Relaxed structures from a DFT study of interstitial Ta at the 30° Shockley partial in Si (Fd-3m)

They can include metastable forms and reference structures, such as a clean host or a free molecule. Learned potentials proposed many of the starting structures, and made any amorphous part.

The defect in the dipole's cell (Si576Ta, charge +1), relaxed in r2SCAN:
577
Lattice="20.5541 -18.8822 0.9265 19.5229 18.8822 -0.7957 0 0 15.3992" pbc="T T T"
Si 11.984 6.649 -0.264
Si 11.994 9.031 -0.305
Si 27.569 9.827 -0.266
Si 25.382 6.675 -0.18
Si 25.364 9.024 -0.184
Si 14.234 9.809 -0.195
Si 14.26 12.177 -0.168
Si 21.018 2.745 -0.053
Si 16.551 3.531 -0.087
Si 16.502 5.887 -0.149
Si 23.171 5.893 -0.133
Si 18.726 6.668 -0.124
Si 18.709 9.024 -0.135
Si 20.932 9.807 -0.133
Si 20.941 12.163 -0.101
Si 23.16 12.95 -0.129
Si 16.502 12.953 -0.107
Si 23.195 15.305 -0.061
Si 16.557 15.312 -0.028
Si 18.801 16.107 -0.009
Si 12.379 -0.412 0.139
Si 14.551 0.388 0.066
Si 12.422 -2.779 0.264
Si 10.289 -6.034 0.435
Si 10.284 -3.726 0.436
Si 30.378 -3.482 0.403
Si 30.324 -5.868 0.521
Si 8.049 -6.724 0.555
Si 5.879 -2.773 0.673
Si 32.623 -2.713 0.857
Si 5.952 -0.393 0.851
Si 3.788 0.409 0.944
Si 39.553 -0.408 1.071
Si 37.362 0.397 1.124
Si 4.065 2.764 1.165
Si 6.333 3.529 1.245
Si 32.825 -0.369 1.282
Si 6.378 5.894 1.32
Si 33.119 3.61 1.431
Si 33.135 5.95 1.478
Si 8.628 6.645 1.52
Si 30.91 2.871 1.638
Si 28.704 6.723 1.604
Si 28.69 9.061 1.63
Si 10.876 9.844 1.595
Si 9.185 -0.625 1.717
Si 10.95 2.692 1.68
Si 13.137 5.878 1.684
Si 26.508 5.908 1.736
Si 15.359 9.029 1.743
Si 28.815 -0.334 1.828
Si 24.348 2.765 1.832
Si 13.174 3.514 1.762
Si 26.548 3.553 1.778
Si 19.843 5.883 1.809
Si 15.368 6.667 1.76
Si 22.06 6.666 1.797
Si 22.039 9.018 1.788
Si 17.591 9.809 1.787
Si 24.254 9.801 1.75
Si 24.255 12.15 1.777
Si 17.608 12.169 1.82
Si 19.838 12.954 1.833
Si 24.474 0.418 1.877
Si 17.679 2.744 1.86
Si 19.896 3.529 1.862
Si 19.888 15.31 1.907
Si 22.113 16.107 1.886
Si 26.783 -3.588 2.045
Si 15.595 -0.401 2.039
Si 22.273 -0.393 1.966
Si 11.246 0.366 2.036
Si 17.8 0.392 1.998
Si 17.966 -16.116 2.097
Si 20.191 -15.321 2.08
Si 20.166 -3.535 2.104
Si 15.723 -2.754 2.125
Si 22.382 -2.747 2.093
Si 29.023 -2.717 2.098
Si 20.239 -12.965 2.151
Si 15.824 -12.156 2.204
Si 22.468 -12.184 2.167
Si 15.823 -9.807 2.229
Si 22.481 -9.826 2.194
Si 24.714 -9.055 2.242
Si 18.04 -9.026 2.191
Si 18.016 -6.673 2.177
Si 24.696 -6.696 2.211
Si 13.571 -5.905 2.241
Si 20.234 -5.89 2.165
Si 13.525 -3.553 2.19
Si 11.39 -9.062 2.348
Si 26.926 -5.924 2.286
Si 9.17 -2.884 2.328
Si 30.888 0.61 2.255
Si 29.204 -9.855 2.404
Si 11.376 -6.725 2.37
Si 31.451 -6.651 2.496
Si 6.944 -5.956 2.5
Si 6.962 -3.618 2.547
Si 33.702 -5.904 2.677
Si 7.257 0.364 2.699
Si 33.742 -3.541 2.773
Si 36.012 -2.773 2.834
Si 2.716 -0.406 2.862
Si 0.526 0.4 2.915
Si 36.291 -0.417 3.043
Si 34.129 0.392 3.13
Si 7.478 2.705 3.152
Si 34.204 2.771 3.308
Si 32.036 6.723 3.423
Si 9.748 3.43 3.537
Si 29.826 3.733 3.537
Si 9.755 5.821 3.479
Si 29.794 6.04 3.541
Si 11.996 9.025 3.542
Si 11.989 6.645 3.582
Si 27.583 9.812 3.584
Si 27.683 0.489 3.732
Si 14.317 2.735 3.727
Si 27.671 2.839 3.73
Si 16.495 5.883 3.701
Si 23.183 5.885 3.718
Si 18.721 6.666 3.726
Si 25.392 6.678 3.669
Si 18.708 9.023 3.713
Si 25.369 9.028 3.664
Si 14.233 9.812 3.657
Si 20.931 9.808 3.716
Si 14.256 12.181 3.687
Si 20.946 12.165 3.745
Si 16.497 12.955 3.748
Si 23.168 12.952 3.718
Si 21.025 2.745 3.794
Si 16.543 3.526 3.764
Si 23.233 3.53 3.764
Si 16.551 15.314 3.83
Si 23.215 15.309 3.782
Si 18.79 16.107 3.846
Si 25.607 -2.753 3.925
Si 18.955 -0.394 3.913
Si 25.489 -0.366 3.852
Si 14.438 0.385 3.946
Si 21.159 0.393 3.888
Si 21.277 -16.115 3.998
Si 16.888 -15.311 4.045
Si 23.519 -15.322 4.023
Si 16.845 -3.539 4.049
Si 19.052 -2.747 4.021
Si 12.225 -0.43 4.046
Si 16.919 -12.955 4.111
Si 23.577 -12.962 4.096
Si 19.139 -12.172 4.085
Si 19.145 -9.816 4.114
Si 21.37 -9.039 4.118
Si 21.346 -6.683 4.102
Si 16.904 -5.891 4.103
Si 23.582 -5.928 4.134
Si 23.44 -3.577 4.072
Si 12.414 -2.775 4.121
Si 25.82 -12.188 4.162
Si 12.512 -9.829 4.244
Si 25.846 -9.82 4.183
Si 14.717 -9.026 4.164
Si 14.694 -6.678 4.154
Si 28.097 -6.659 4.246
Ta 27.939 -1.984 4.152
Si 28.086 -9.041 4.297
Si 10.245 -5.914 4.292
Si 10.224 -3.554 4.3
Si 8.047 -6.724 4.408
Si 30.323 -5.829 4.388
Si 30.342 -3.448 4.391
Si 5.918 -2.792 4.514
Si 6.131 -0.43 4.637
Si 32.618 -2.713 4.69
Si 3.924 0.391 4.746
Si 30.943 0.629 4.703
Si 32.992 -0.387 5.03
Si 39.492 -0.406 4.96
Si 37.3 0.4 5.026
Si 4.084 2.755 5.003
Si 6.347 3.517 5.078
Si 6.387 5.885 5.161
Si 33.145 3.619 5.257
Si 33.144 5.956 5.326
Si 30.946 2.877 5.376
Si 8.632 6.642 5.364
Si 10.879 9.831 5.441
Si 10.922 2.678 5.545
Si 13.128 5.866 5.537
Si 28.7 6.723 5.507
Si 28.689 9.06 5.505
Si 13.158 3.499 5.616
Si 26.5 5.908 5.593
Si 15.361 6.659 5.61
Si 22.061 6.665 5.642
Si 15.358 9.022 5.59
Si 22.038 9.017 5.635
Si 17.591 9.804 5.635
Si 24.253 9.799 5.599
Si 24.25 12.147 5.63
Si 17.684 2.746 5.705
Si 24.342 2.741 5.697
Si 19.899 3.529 5.71
Si 26.533 3.554 5.659
Si 19.845 5.883 5.655
Si 17.614 12.164 5.665
Si 19.843 12.952 5.679
Si 19.897 15.31 5.749
Si 22.124 16.108 5.726
Si 15.631 -0.401 5.843
Si 22.247 -0.397 5.843
Si 29.125 -0.396 5.839
Si 17.826 0.394 5.818
Si 24.449 0.386 5.816
Si 20.186 -15.316 5.937
Si 17.956 -16.113 5.957
Si 20.24 -12.957 6.004
Si 22.471 -12.17 6.021
Si 22.496 -9.808 6.048
Si 18.04 -9.025 6.044
Si 18.013 -6.673 6.031
Si 20.231 -5.892 6.021
Si 13.532 -3.556 6.039
Si 20.161 -3.538 5.963
Si 15.729 -2.754 5.966
Si 22.373 -2.746 5.99
Si 11.087 0.347 5.985
Si 15.831 -12.152 6.051
Si 15.825 -9.804 6.08
Si 24.735 -9.026 6.097
Si 24.741 -6.657 6.08
Si 13.576 -5.908 6.084
Si 27.066 -3.517 6.12
Si 11.39 -9.066 6.173
Si 11.379 -6.73 6.171
Si 26.996 -5.882 6.158
Si 29.204 -9.857 6.251
Si 31.454 -6.67 6.336
Si 9.142 -2.874 6.305
Si 6.936 -5.959 6.355
Si 6.942 -3.622 6.425
Si 29.335 -2.713 6.359
Si 33.695 -5.898 6.532
Si 33.738 -3.529 6.62
Si 35.999 -2.763 6.69
Si 2.778 -0.405 6.658
Si 0.585 0.399 6.724
Si 7.09 0.393 6.652
Si 36.153 -0.398 6.937
Si 9.14 -0.622 6.96
Si 33.946 0.428 7.05
Si 7.448 2.722 7.022
Si 34.164 2.788 7.171
Si 9.747 5.827 7.332
Si 32.033 6.719 7.273
Si 9.733 3.439 7.393
Si 29.856 3.548 7.38
Si 29.834 5.909 7.387
Si 11.986 6.643 7.434
Si 11.998 9.021 7.391
Si 27.568 9.826 7.434
Si 16.5 5.888 7.549
Si 25.381 6.675 7.523
Si 25.363 9.024 7.515
Si 14.236 9.807 7.503
Si 14.265 12.174 7.528
Si 14.33 2.735 7.573
Si 21.016 2.742 7.647
Si 27.669 2.767 7.562
Si 16.549 3.532 7.611
Si 23.225 3.529 7.617
Si 23.173 5.883 7.568
Si 18.725 6.668 7.574
Si 18.708 9.024 7.563
Si 20.931 9.808 7.565
Si 20.94 12.164 7.597
Si 16.505 12.952 7.591
Si 23.159 12.951 7.569
Si 23.194 15.306 7.637
Si 25.633 -0.399 7.711
Si 27.839 0.418 7.652
Si 16.565 15.311 7.669
Si 18.806 16.107 7.689
Si 21.29 -16.115 7.841
Si 12.378 -0.412 7.837
Si 18.913 -0.398 7.773
Si 14.549 0.388 7.763
Si 21.118 0.388 7.752
Si 16.867 -15.315 7.902
Si 23.53 -15.325 7.863
Si 23.582 -12.966 7.94
Si 19.135 -12.173 7.937
Si 21.358 -6.675 7.949
Si 16.834 -3.538 7.902
Si 23.547 -3.54 7.903
Si 19.04 -2.75 7.876
Si 25.779 -2.743 7.92
Si 16.912 -12.957 7.964
Si 25.825 -12.199 8.006
Si 19.148 -9.815 7.963
Si 25.849 -9.831 8.033
Si 14.709 -9.032 8.015
Si 21.373 -9.032 7.968
Si 14.682 -6.683 8.007
Si 16.893 -5.891 7.955
Si 23.586 -5.895 7.979
Si 12.419 -2.779 7.962
Si 12.495 -9.817 8.094
Si 28.098 -6.687 8.119
Si 10.288 -6.035 8.134
Si 10.282 -3.727 8.134
Si 28.091 -9.062 8.156
Si 30.339 -5.897 8.243
Si 8.048 -6.725 8.255
Si 30.408 -3.525 8.31
Si 5.878 -2.773 8.372
Si 5.951 -0.393 8.55
Si 32.65 -2.721 8.57
Si 3.787 0.409 8.642
Si 39.552 -0.407 8.769
Si 37.361 0.399 8.823
Si 4.064 2.763 8.864
Si 6.333 3.526 8.944
Si 32.826 -0.374 8.989
Si 6.378 5.89 9.02
Si 33.119 3.612 9.136
Si 33.136 5.951 9.18
Si 8.629 6.637 9.222
Si 28.701 6.721 9.307
Si 28.689 9.058 9.33
Si 10.884 9.816 9.297
Si 9.185 -0.625 9.416
Si 10.95 2.691 9.379
Si 30.912 2.875 9.35
Si 13.139 5.875 9.384
Si 26.506 5.9 9.434
Si 15.36 9.028 9.441
Si 24.253 9.804 9.448
Si 24.35 2.745 9.539
Si 13.174 3.512 9.462
Si 26.547 3.546 9.486
Si 19.842 5.883 9.507
Si 15.368 6.666 9.459
Si 22.058 6.666 9.493
Si 22.038 9.019 9.485
Si 17.592 9.808 9.486
Si 17.61 12.168 9.519
Si 24.254 12.152 9.475
Si 19.839 12.953 9.532
Si 24.472 0.39 9.616
Si 17.677 2.745 9.558
Si 19.893 3.529 9.56
Si 19.889 15.31 9.606
Si 22.114 16.107 9.586
Si 15.593 -0.4 9.737
Si 22.269 -0.4 9.667
Si 28.833 -0.374 9.651
Si 11.246 0.366 9.735
Si 17.797 0.393 9.695
Si 17.967 -16.115 9.799
Si 20.192 -15.319 9.78
Si 20.18 -3.537 9.801
Si 15.717 -2.753 9.822
Si 22.399 -2.752 9.803
Si 20.241 -12.962 9.851
Si 15.825 -12.156 9.904
Si 22.471 -12.18 9.867
Si 15.823 -9.807 9.928
Si 22.487 -9.821 9.896
Si 18.04 -9.026 9.89
Si 24.721 -9.045 9.943
Si 18.016 -6.673 9.876
Si 24.71 -6.683 9.921
Si 13.57 -5.905 9.94
Si 20.233 -5.89 9.864
Si 13.521 -3.553 9.889
Si 26.899 -3.536 9.898
Si 11.388 -9.063 10.047
Si 26.941 -5.898 9.999
Si 9.169 -2.884 10.027
Si 29.111 -2.698 10.047
Si 30.895 0.614 9.96
Si 29.207 -9.866 10.11
Si 11.375 -6.726 10.07
Si 31.471 -6.689 10.2
Si 6.943 -5.956 10.2
Si 6.961 -3.617 10.247
Si 33.713 -5.915 10.377
Si 7.256 0.363 10.398
Si 33.776 -3.553 10.474
Si 36.034 -2.775 10.535
Si 2.716 -0.407 10.561
Si 0.526 0.399 10.614
Si 36.294 -0.418 10.744
Si 34.13 0.386 10.835
Si 7.478 2.703 10.852
Si 34.203 2.766 11.011
Si 32.029 6.719 11.123
Si 9.749 3.426 11.237
Si 29.793 3.72 11.239
Si 9.756 5.816 11.18
Si 29.79 6.028 11.241
Si 12.002 9.014 11.247
Si 11.992 6.636 11.285
Si 27.583 9.813 11.283
Si 14.317 2.735 11.428
Si 27.654 2.774 11.41
Si 16.495 5.883 11.401
Si 23.18 5.888 11.413
Si 18.721 6.666 11.426
Si 25.389 6.683 11.362
Si 18.708 9.023 11.413
Si 25.368 9.031 11.361
Si 14.237 9.806 11.358
Si 20.931 9.809 11.414
Si 14.262 12.175 11.389
Si 20.946 12.166 11.445
Si 16.502 12.951 11.45
Si 23.168 12.952 11.418
Si 27.69 0.406 11.535
Si 21.022 2.745 11.491
Si 16.543 3.526 11.464
Si 23.228 3.535 11.457
Si 16.56 15.31 11.534
Si 23.215 15.309 11.483
Si 18.796 16.106 11.549
Si 18.948 -0.395 11.609
Si 25.52 -0.4 11.586
Si 14.438 0.386 11.646
Si 21.149 0.392 11.583
Si 21.277 -16.116 11.698
Si 16.887 -15.313 11.747
Si 23.519 -15.323 11.722
Si 16.841 -3.54 11.743
Si 19.046 -2.749 11.71
Si 12.225 -0.429 11.745
Si 16.919 -12.957 11.811
Si 23.576 -12.964 11.795
Si 19.139 -12.172 11.784
Si 19.145 -9.816 11.812
Si 21.369 -9.035 11.816
Si 21.347 -6.679 11.799
Si 16.902 -5.892 11.801
Si 23.572 -5.9 11.826
Si 23.516 -3.545 11.752
Si 12.414 -2.775 11.821
Si 25.735 -2.748 11.772
Si 25.819 -12.192 11.861
Si 12.509 -9.832 11.943
Si 25.844 -9.825 11.882
Si 14.714 -9.028 11.862
Si 14.692 -6.68 11.853
Si 28.085 -9.048 12
Si 28.094 -6.668 11.952
Si 10.245 -5.914 11.992
Si 10.224 -3.553 11.999
Si 30.35 -3.458 12.013
Si 8.046 -6.724 12.107
Si 30.331 -5.848 12.065
Si 5.918 -2.792 12.215
Si 6.131 -0.431 12.337
Si 32.635 -2.733 12.375
Si 3.924 0.39 12.446
Si 30.937 0.615 12.414
Si 32.987 -0.401 12.731
Si 39.495 -0.408 12.661
Si 37.302 0.397 12.727
Si 4.084 2.754 12.703
Si 6.347 3.516 12.777
Si 6.386 5.884 12.86
Si 33.135 3.615 12.954
Si 33.141 5.952 13.023
Si 30.935 2.867 13.068
Si 8.633 6.638 13.064
Si 10.877 9.831 13.137
Si 10.923 2.677 13.246
Si 13.129 5.865 13.241
Si 28.698 6.726 13.202
Si 28.689 9.062 13.203
Si 13.159 3.498 13.319
Si 26.531 3.568 13.32
Si 26.496 5.915 13.284
Si 15.363 6.658 13.312
Si 22.06 6.669 13.338
Si 15.359 9.021 13.293
Si 22.038 9.02 13.334
Si 17.592 9.804 13.337
Si 24.253 9.799 13.299
Si 24.251 12.147 13.331
Si 28.987 -0.352 13.381
Si 17.684 2.746 13.405
Si 24.337 2.758 13.389
Si 19.899 3.53 13.408
Si 19.845 5.884 13.355
Si 17.615 12.163 13.368
Si 19.844 12.951 13.38
Si 22.125 16.107 13.429
Si 15.63 -0.401 13.543
Si 22.23 -0.399 13.538
Si 17.825 0.394 13.517
Si 24.419 0.404 13.488
Si 19.898 15.309 13.453
Si 20.185 -15.319 13.637
Si 20.152 -3.539 13.647
Si 22.358 -2.753 13.641
Si 17.957 -16.116 13.657
Si 20.236 -12.962 13.703
Si 15.828 -12.154 13.749
Si 22.466 -12.176 13.72
Si 22.486 -9.817 13.745
Si 18.038 -9.027 13.741
Si 18.01 -6.675 13.729
Si 20.225 -5.893 13.715
Si 13.533 -3.556 13.738
Si 26.908 -3.516 13.721
Si 15.729 -2.754 13.664
Si 11.089 0.346 13.686
Si 15.822 -9.806 13.778
Si 24.72 -9.039 13.793
Si 24.711 -6.675 13.764
Si 13.577 -5.908 13.783
Si 26.944 -5.884 13.839
Si 29.14 -2.684 13.841
Si 11.39 -9.065 13.872
Si 11.38 -6.729 13.871
Si 29.204 -9.863 13.95
Si 31.451 -6.67 14.028
Si 9.143 -2.874 14.005
Si 6.937 -5.958 14.054
Si 6.943 -3.622 14.126
Si 33.694 -5.903 14.231
Si 33.736 -3.535 14.318
Si 35.998 -2.765 14.388
Si 2.779 -0.405 14.359
Si 0.586 0.398 14.425
Si 7.09 0.393 14.352
Si 36.156 -0.401 14.638
Si 9.141 -0.622 14.661
Si 33.949 0.424 14.742
Si 7.449 2.723 14.722
Si 34.162 2.785 14.865
Si 9.747 5.827 15.033
Si 32.032 6.72 14.97
Si 9.733 3.439 15.093
Si 29.85 3.55 15.07
Si 29.833 5.911 15.082
Si 27.649 2.796 15.235
Si 27.803 0.458 15.272
Si 14.332 2.734 15.274
Si 23.223 3.543 15.308
Si 25.609 -0.38 15.372
Si 21.114 0.392 15.449
Si 21.291 -16.116 15.541
Si 25.687 -2.727 15.547
Si 18.91 -0.397 15.475
Si 16.865 -15.317 15.6
Si 23.531 -15.326 15.562
Si 23.581 -12.967 15.639
Si 19.132 -12.175 15.636
Si 21.349 -6.679 15.646
Si 16.835 -3.538 15.6
Si 23.487 -3.541 15.575
Si 19.041 -2.749 15.567
Si 16.91 -12.959 15.663
Si 25.824 -12.199 15.705
Si 19.144 -9.818 15.662
Si 25.844 -9.831 15.728
Si 14.709 -9.032 15.714
Si 21.368 -9.036 15.666
Si 14.682 -6.682 15.707
Si 16.893 -5.891 15.654
Si 23.573 -5.898 15.669
Si 12.495 -9.816 15.793
Si 28.085 -9.054 15.846
Si 28.085 -6.675 15.792
